Relaxed crystal structures

Y2SnS4 (Fd-3m), relaxed in r2SCAN:
{"group": "Fd-3m", "origin": 2, "cell": {"a": 11.547}, "sites": [["Sn", "8a", 0.125, 0.125, 0.125], ["Y", "16d", 0.5, 0.5, 0.5], ["S", "32e", 0.2624, 0.2624, 0.2624]]}

Y2GeS4 (Fd-3m), relaxed in r2SCAN:
{"group": "Fd-3m", "origin": 2, "cell": {"a": 11.295}, "sites": [["Ge", "8a", 0.125, 0.125, 0.125], ["Y", "16d", 0.5, 0.5, 0.5], ["S", "32e", 0.2575, 0.2575, 0.2575]]}
